Relaxed structures from a DFT study of gaseous InO; name: indium monoxide

They can include metastable forms and fragments. An ion may have rearranged or come apart. Learned potentials proposed many of the starting structures.

The neutral form of InO (1 In and 1 O atoms, doublet), relaxed in ωB97X-D3(BJ):
2
pbc="F F F"
In 0.866 -0.267 -0.51
O -0.866 0.267 0.51

The cation of InO (1 In and 1 O atoms, charge +1, triplet), relaxed in ωB97X-D3(BJ):
2
pbc="F F F"
In 1.201 -0.424 -0.715
O -1.201 0.424 0.715

The anion of InO (1 In and 1 O atoms, charge -1, singlet), relaxed in ωB97X-D3(BJ):
2
pbc="F F F"
In 0.783 -0.277 -0.467
O -0.783 0.277 0.467
